Relaxed structures from a DFT study of interstitial O at the asymmetric 52.2° grain boundary (3 -4 0)/(2 -11 10) (Σ75) in fcc Rh

They can include metastable forms and reference structures, such as a clean host or a free molecule. Learned potentials proposed many of the starting structures, and made any amorphous part.

The boundary with its guests taken out again (Rh234), relaxed in r2SCAN:
234
Lattice="9.6897 0 0.0014 2.2361 11.1804 -0.0008 4.4981 3.0745 30.2261" pbc="T T T"
Rh 3.544 0.262 0.193
Rh 4.291 3.988 0.196
Rh 5.024 7.71 0.181
Rh 0.935 0.782 0.578
Rh 1.678 4.509 0.579
Rh 2.426 8.236 0.562
Rh 8.012 1.302 0.945
Rh 9.498 8.755 0.925
Rh 8.764 5.039 0.962
Rh 5.409 1.83 1.329
Rh 6.149 5.556 1.334
Rh 6.888 9.274 1.332
Rh 2.801 2.351 1.716
Rh 3.537 6.065 1.703
Rh 4.29 9.809 1.714
Rh 9.872 2.871 2.092
Rh 10.623 6.601 2.083
Rh 11.368 10.32 2.078
Rh 7.269 3.398 2.477
Rh 8.005 7.128 2.468
Rh 8.75 10.839 2.454
Rh 5.389 7.635 2.846
Rh 6.149 11.381 2.841
Rh 4.657 3.915 2.855
Rh 1.307 0.721 3.246
Rh 2.048 4.416 3.247
Rh 2.8 8.163 3.211
Rh 8.369 1.227 3.578
Rh 9.129 4.968 3.611
Rh 9.881 8.678 3.586
Rh 5.783 1.761 4.01
Rh 6.516 5.488 4.002
Rh 7.238 9.204 3.984
Rh 3.173 2.275 4.384
Rh 3.903 5.979 4.367
Rh 4.658 9.767 4.357
Rh 11.015 6.507 4.725
Rh 11.763 10.234 4.737
Rh 10.24 2.78 4.753
Rh 8.375 7.055 5.108
Rh 9.094 10.737 5.073
Rh 7.634 3.348 5.191
Rh 5.04 3.824 5.491
Rh 5.762 7.571 5.525
Rh 6.546 11.34 5.488
Rh 3.2 8.094 5.844
Rh 1.714 0.705 5.989
Rh 2.366 4.27 5.975
Rh 8.737 1.045 6.148
Rh 10.292 8.576 6.207
Rh 9.483 4.926 6.27
Rh 6.852 5.5 6.645
Rh 6.2 1.755 6.739
Rh 7.641 9.122 6.68
Rh 5.124 9.675 6.931
Rh 4.262 5.852 7.034
Rh 10.15 2.729 7.363
Rh 11.427 6.478 7.353
Rh 12.2 10.244 7.521
Rh 9.548 10.524 7.613
Rh 8.826 6.951 7.693
Rh 4.003 3.303 7.796
Rh 6.492 11.743 8.006
Rh 7.795 3.91 8.269
Rh 6.257 7.553 8.356
Rh 3.708 7.969 8.383
Rh 8.135 1.441 8.595
Rh 11.471 4.472 8.839
Rh 10.742 8.492 8.796
Rh 2.142 1.794 8.938
Rh 5.481 5.084 9.222
Rh 4.602 10.374 9.263
Rh 5.814 2.389 9.407
Rh 8.464 8.371 9.744
Rh 8.332 10.976 9.72
Rh 9.162 5.605 9.829
Rh 9.618 2.997 9.984
Rh 12.12 11.485 10.101
Rh 3.237 6.22 10.286
Rh 3.62 3.541 10.425
Rh 12.523 8.913 10.503
Rh 6.163 12.039 10.662
Rh 6.845 6.725 10.819
Rh 6.436 9.378 10.77
Rh 7.293 4.075 10.926
Rh 7.685 1.409 11.155
Rh 10.224 9.917 11.215
Rh 10.599 7.305 11.294
Rh 11.046 4.666 11.448
Rh 11.414 1.961 11.627
Rh 5.044 5.181 11.935
Rh 4.664 7.828 11.932
Rh 4.304 10.51 11.873
Rh 5.429 2.52 12.109
Rh 8.035 11.023 12.309
Rh 8.374 8.37 12.404
Rh 8.767 5.728 12.462
Rh 9.153 3.065 12.619
Rh 11.736 11.573 12.787
Rh 12.48 6.281 12.978
Rh 12.124 8.929 13.01
Rh 3.178 3.605 13.107
Rh 5.804 12.141 13.314
Rh 6.171 9.472 13.448
Rh 6.539 6.812 13.522
Rh 6.902 4.164 13.618
Rh 7.277 1.493 13.785
Rh 9.881 10.01 13.936
Rh 10.252 7.362 14.036
Rh 10.622 4.705 14.124
Rh 11.004 2.039 14.272
Rh 13.619 10.571 14.481
Rh 4.672 5.249 14.598
Rh 4.306 7.905 14.587
Rh 5.058 2.602 14.787
Rh 7.661 11.118 14.963
Rh 8.022 8.458 15.069
Rh 8.407 5.794 15.157
Rh 8.767 3.134 15.263
Rh 11.371 11.65 15.438
Rh 12.123 6.346 15.638
Rh 11.756 9.003 15.627
Rh 2.809 3.681 15.745
Rh 5.424 12.213 15.954
Rh 5.806 9.547 16.102
Rh 6.177 6.89 16.19
Rh 6.547 4.242 16.29
Rh 9.152 12.759 16.44
Rh 9.527 10.088 16.608
Rh 9.89 7.44 16.704
Rh 10.257 4.78 16.777
Rh 10.624 2.111 16.912
Rh 13.25 10.647 17.119
Rh 4.304 5.323 17.216
Rh 3.948 7.971 17.247
Rh 4.692 2.679 17.439
Rh 7.276 11.186 17.607
Rh 8.055 5.881 17.822
Rh 7.661 8.524 17.764
Rh 8.393 3.228 17.916
Rh 10.999 11.732 18.117
Rh 11.765 6.424 18.294
Rh 11.384 9.071 18.29
Rh 12.125 3.742 18.353
Rh 5.014 12.291 18.599
Rh 5.382 9.585 18.777
Rh 5.829 6.947 18.932
Rh 6.204 4.334 19.011
Rh 8.743 12.843 19.07
Rh 9.135 10.176 19.3
Rh 9.584 7.527 19.407
Rh 9.992 4.874 19.456
Rh 10.265 2.213 19.564
Rh 3.905 5.338 19.723
Rh 12.809 10.71 19.801
Rh 13.192 8.032 19.94
Rh 4.308 2.767 20.125
Rh 6.811 11.255 20.242
Rh 7.267 8.647 20.397
Rh 8.097 3.275 20.506
Rh 7.964 5.881 20.482
Rh 10.614 11.863 20.818
Rh 11.826 3.878 20.963
Rh 10.947 9.168 21.004
Rh 14.286 12.458 21.288
Rh 5.686 5.76 21.43
Rh 4.958 9.78 21.387
Rh 8.293 12.811 21.63
Rh 12.72 6.283 21.843
Rh 10.171 6.698 21.87
Rh 8.633 10.342 21.956
Rh 9.937 2.509 22.22
Rh 12.426 10.949 22.43
Rh 7.603 7.301 22.533
Rh 6.881 3.727 22.613
Rh 4.228 4.008 22.705
Rh 5.002 7.774 22.873
Rh 6.279 11.523 22.863
Rh 12.166 8.4 23.191
Rh 11.304 4.577 23.295
Rh 8.788 5.13 23.545
Rh 10.229 12.497 23.487
Rh 9.576 8.751 23.581
Rh 6.137 5.676 24.019
Rh 6.945 9.326 23.956
Rh 7.691 13.207 24.078
Rh 14.715 13.547 24.236
Rh 14.062 9.982 24.25
Rh 13.228 6.157 24.382
Rh 9.882 2.911 24.738
Rh 10.666 6.681 24.7
Rh 11.388 10.428 24.735
Rh 8.794 10.904 25.034
Rh 8.053 7.196 25.118
Rh 7.334 3.515 25.152
Rh 4.665 4.018 25.488
Rh 5.413 7.745 25.501
Rh 6.189 11.472 25.472
Rh 13.255 11.977 25.842
Rh 11.77 4.485 25.869
Rh 12.525 8.272 25.859
Rh 9.19 5.047 26.242
Rh 9.912 8.764 26.224
Rh 10.645 12.491 26.215
Rh 6.547 5.574 26.639
Rh 7.299 9.284 26.614
Rh 8.06 13.024 26.648
Rh 13.628 6.089 27.015
Rh 14.38 9.836 26.979
Rh 15.121 13.531 26.98
Rh 10.279 2.871 27.384
Rh 11.039 6.617 27.38
Rh 11.772 10.337 27.371
Rh 9.159 10.854 27.749
Rh 7.679 3.413 27.772
Rh 8.423 7.124 27.758
Rh 5.06 3.932 28.148
Rh 5.805 7.651 28.143
Rh 6.556 11.381 28.133
Rh 12.139 4.442 28.512
Rh 12.891 8.187 28.523
Rh 13.628 11.901 28.51
Rh 9.541 4.977 28.893
Rh 10.279 8.696 28.891
Rh 11.019 12.422 28.896
Rh 6.93 5.496 29.301
Rh 7.664 9.212 29.264
Rh 8.417 12.949 29.28
Rh 14.75 9.743 29.646
Rh 15.493 13.47 29.647
Rh 14.003 6.015 29.663
Rh 11.405 6.542 30.045
Rh 12.137 10.264 30.03
Rh 12.884 13.99 30.033
